Relaxed surfaces of BiY7Ga16 (P6/mmm)

Miller indices refer to the conventional cell with roughly a = 8.4 Å, c = 8.4 Å. A slab's termination, or an adsorbate's site, needn't be the most stable one. Unless it was free, the lattice is the bulk crystal's, which may come from another functional.

A (10-11) slab (2 Bi, 32 Ga and 14 Y atoms), relaxed in r2SCAN with the first 24 atoms held:
48
Lattice="8.3848 0 0 4.1924 11.0393 0 0 0 24.5939" pbc="T T F"
Ga 8.385 4.547 10.393
Ga 6.27 10.069 10.409
Ga 10.5 10.069 10.409
Ga 4.192 4.747 10.539
Bi 4.192 1.486 10.934
Y 8.385 1.486 10.934
Y 6.289 7.006 10.934
Y 10.481 7.006 10.934
Ga 8.385 9.266 11.328
Ga 2.078 3.943 11.458
Ga 6.307 3.943 11.458
Ga 4.192 9.465 11.474
Ga 4.192 7.702 13.119
Ga 2.078 2.337 13.298
Ga 6.307 2.337 13.298
Ga 8.385 7.873 13.298
Y 4.192 4.618 13.668
Y 8.385 4.618 13.668
Y 6.289 10.138 13.668
Y 10.481 10.138 13.668
Ga 8.385 1.363 14.039
Ga 6.307 6.899 14.039
Ga 10.463 6.899 14.039
Ga 4.192 1.534 14.217
Ga 8.385 1.827 7.838
Ga 6.288 7.301 7.836
Ga 10.482 7.301 7.836
Ga 4.192 1.734 7.913
Y 2.096 3.862 8.293
Y 6.289 3.862 8.293
Y 4.192 9.357 8.29
Y 8.385 9.366 8.27
Ga 2.059 0.604 8.389
Ga 6.325 0.604 8.389
Ga 4.192 6.161 8.466
Ga 8.385 6.198 8.507
Ga 2.083 5.242 15.916
Ga 6.302 5.242 15.916
Ga 8.385 10.815 15.899
Bi 4.192 8.074 16.095
Ga 8.385 0.06 16.259
Y 2.086 2.226 16.344
Y 6.299 2.226 16.344
Y 8.385 7.779 16.359
Ga 4.192 4.164 16.756
Ga 8.385 4.319 16.813
Ga 6.334 9.939 16.958
Ga 10.435 9.939 16.958

A (0001) slab (2 Bi, 32 Ga and 14 Y atoms), relaxed in r2SCAN with the first 20 atoms held:
48
Lattice="8.3848 0 0 -4.1924 7.2615 0 0 0 31.9298" pbc="T T F"
Ga 2.115 1.221 13.769
Ga 6.27 1.221 13.769
Ga 0 2.442 13.769
Ga 4.192 4.82 13.769
Ga -2.078 6.041 13.769
Ga 2.078 6.041 13.769
Ga 4.192 2.42 14.016
Ga 0 4.841 14.016
Bi 0 0 15.965
Y 4.192 0 15.965
Y -2.096 3.631 15.965
Y 2.096 3.631 15.965
Ga 4.192 2.42 17.914
Ga 0 4.841 17.914
Ga 2.115 1.221 18.161
Ga 6.27 1.221 18.161
Ga 0 2.442 18.161
Ga 4.192 4.82 18.161
Ga -2.078 6.041 18.161
Ga 2.078 6.041 18.161
Bi 0 0 8.068
Ga 4.192 2.42 9.67
Ga 0 4.841 9.67
Ga 2.107 1.216 9.921
Ga 6.278 1.216 9.921
Ga 0 2.432 9.921
Ga 4.192 4.829 9.921
Ga -2.086 6.045 9.921
Ga 2.086 6.045 9.921
Y 4.192 0 11.748
Y -2.096 3.631 11.748
Y 2.096 3.631 11.748
Y 0 0 11.788
Y 0 0 20.103
Y 4.192 0 20.088
Y -2.096 3.631 20.088
Y 2.096 3.631 20.088
Ga 4.192 2.42 22.074
Ga 0 4.841 22.074
Ga 2.079 1.2 22.235
Ga 6.306 1.2 22.235
Ga 0 2.401 22.235
Ga 4.192 4.861 22.235
Ga -2.113 6.061 22.235
Ga 2.113 6.061 22.235
Y 4.192 0 23.967
Y -2.096 3.631 23.967
Y 2.096 3.631 23.967

A (11-22) slab (4 Bi, 64 Ga and 28 Y atoms), relaxed in r2SCAN with the first 36 atoms held:
96
Lattice="11.8086 0 0 0 14.5229 0 0 0 27.292" pbc="T T F"
Ga 2.807 1.221 12.1
Ga 2.833 6.041 12.074
Ga 2.833 8.482 12.074
Ga 2.807 13.302 12.1
Bi 5.855 0 12.17
Y 11.759 0 12.17
Ga 8.903 1.221 12.24
Y 5.855 7.261 12.17
Y 11.759 7.261 12.17
Ga 8.903 13.302 12.24
Ga 8.876 6.041 12.266
Ga 8.876 8.482 12.266
Y 4.366 3.631 13.646
Y 10.271 3.631 13.646
Ga 1.332 4.82 13.563
Ga 7.227 4.841 13.554
Ga 1.332 9.703 13.563
Ga 7.227 9.682 13.554
Y 4.366 10.892 13.646
Y 10.271 10.892 13.646
Ga 1.505 2.42 13.738
Ga 7.401 2.442 13.729
Ga 1.505 12.102 13.738
Ga 7.401 12.081 13.729
Ga 11.665 1.221 15.026
Ga 11.665 13.302 15.026
Y 2.878 0 15.122
Y 8.782 0 15.122
Ga 11.639 6.041 15.052
Bi 2.878 7.261 15.122
Y 8.782 7.261 15.122
Ga 11.639 8.482 15.052
Ga 5.899 1.221 15.218
Ga 5.926 6.041 15.192
Ga 5.926 8.482 15.192
Ga 5.899 13.302 15.218
Ga 7.395 9.845 7.614
Ga 1.723 9.681 7.813
Ga 1.721 12.131 7.827
Y 4.418 10.905 7.886
Y 10.313 10.875 7.943
Ga 7.722 12.227 7.892
Ga 5.73 8.41 8.878
Ga 5.776 13.38 8.868
Bi 8.796 7.944 9.104
Ga 11.772 13.351 9.061
Ga 6.217 5.954 9.19
Ga 0.135 8.461 9.235
Ga 0.224 1.257 9.308
Y 2.956 7.341 9.269
Y 2.892 14.463 9.274
Y 8.849 14.497 9.31
Ga 6.108 1.235 9.37
Ga 0.427 5.949 9.364
Ga 4.283 2.468 10.434
Ga 10.221 2.431 10.505
Ga 4.378 12.108 10.632
Y 1.426 3.577 10.693
Y 7.353 3.62 10.683
Ga 4.518 4.886 10.743
Y 7.362 10.875 10.72
Ga 10.301 12.137 10.662
Ga 10.441 4.854 10.775
Ga 4.559 9.647 10.774
Ga 10.463 9.704 10.832
Y 1.442 10.93 10.765
Ga 4.174 2.386 16.518
Ga 10.078 2.442 16.46
Y 7.291 3.669 16.527
Ga 4.215 12.147 16.549
Ga 10.101 12.115 16.517
Y 1.371 3.614 16.572
Ga 10.241 4.875 16.63
Y 7.307 10.838 16.599
Y 1.38 10.881 16.609
Ga 4.355 4.847 16.66
Ga 10.32 9.692 16.787
Ga 4.45 9.73 16.858
Ga 2.624 8.497 17.922
Ga 8.306 13.211 17.928
Y 5.777 0.08 18.023
Y 5.841 7.202 18.018
Y 11.692 7.236 17.982
Ga 8.509 8.519 17.984
Ga 8.598 1.2 18.057
Ga 2.516 13.215 18.102
Bi 11.745 0.682 18.188
Ga 8.769 6.09 18.231
Ga 3.003 1.149 18.414
Ga 2.957 6.119 18.424
Y 10.229 3.614 19.349
Y 4.315 3.643 19.406
Ga 1.011 4.965 19.4
Ga 7.01 2.42 19.479
Ga 7.012 4.869 19.465
Ga 1.338 2.583 19.678

A (10-12) slab (3 Bi, 48 Ga and 21 Y atoms), relaxed in r2SCAN with the first 28 atoms held:
72
Lattice="8.3848 0 0 0 16.7348 0 0 0 27.2197" pbc="T T F"
Ga 0 5.16 11.747
Ga 0 13.502 11.747
Ga 4.192 5.263 11.972
Ga 4.192 13.643 11.95
Ga 2.115 4.1 12.354
Ga 6.27 4.1 12.354
Ga 2.078 12.584 12.557
Ga 6.307 12.584 12.557
Y 2.096 7.282 13.062
Y 6.289 7.282 13.062
Y 2.096 15.65 13.062
Y 6.289 15.65 13.062
Ga 2.115 1.981 13.567
Ga 6.27 1.981 13.567
Ga 2.078 10.465 13.77
Ga 6.307 10.465 13.77
Ga 0 0.921 14.174
Ga 0 9.301 14.152
Ga 4.192 1.062 14.377
Ga 4.192 9.405 14.377
Bi 0 4.131 14.866
Y 4.192 4.131 14.866
Y 0 12.499 14.866
Y 4.192 12.499 14.866
Ga 4.192 7.201 15.355
Ga 4.192 15.593 15.355
Ga 0 7.342 15.558
Ga 0 15.697 15.58
Bi 0 15.656 8.05
Ga 4.192 3.644 8.639
Ga 0 3.661 8.599
Ga 2.099 2.451 9.19
Ga 6.285 2.451 9.19
Y 2.066 5.39 9.544
Y 6.319 5.39 9.544
Y 1.968 13.667 9.667
Y 6.417 13.667 9.667
Ga 2.075 0.046 9.937
Ga 6.31 0.046 9.937
Ga 2.04 8.619 9.942
Ga 6.344 8.619 9.942
Ga 4.192 15.504 10.241
Ga 4.192 7.295 10.339
Ga 0 7.433 10.79
Ga 0 15.819 10.955
Y 4.192 1.959 11.285
Y 0 2.055 11.319
Y 0 10.397 11.278
Bi 4.192 9.981 11.452
Ga 2.121 6.245 16.248
Ga 6.264 6.245 16.248
Ga 2.164 14.657 16.281
Ga 6.221 14.657 16.281
Y 2.105 0.972 16.596
Y 6.28 0.972 16.596
Y 2.078 9.417 16.587
Y 6.307 9.417 16.587
Ga 2.072 12.38 17.186
Ga 6.313 12.38 17.186
Ga 2.136 3.978 17.461
Ga 6.248 3.978 17.461
Ga 4.192 2.681 17.726
Ga 0 2.794 17.65
Ga 4.192 11.252 17.722
Ga 0 11.406 18.173
Y 0 14.306 18.193
Y 0 5.98 18.354
Y 4.192 5.964 18.407
Ga 0 8.978 18.663
Ga 4.192 8.971 18.702
Ga 2.102 7.735 19.207
Ga 6.283 7.735 19.207
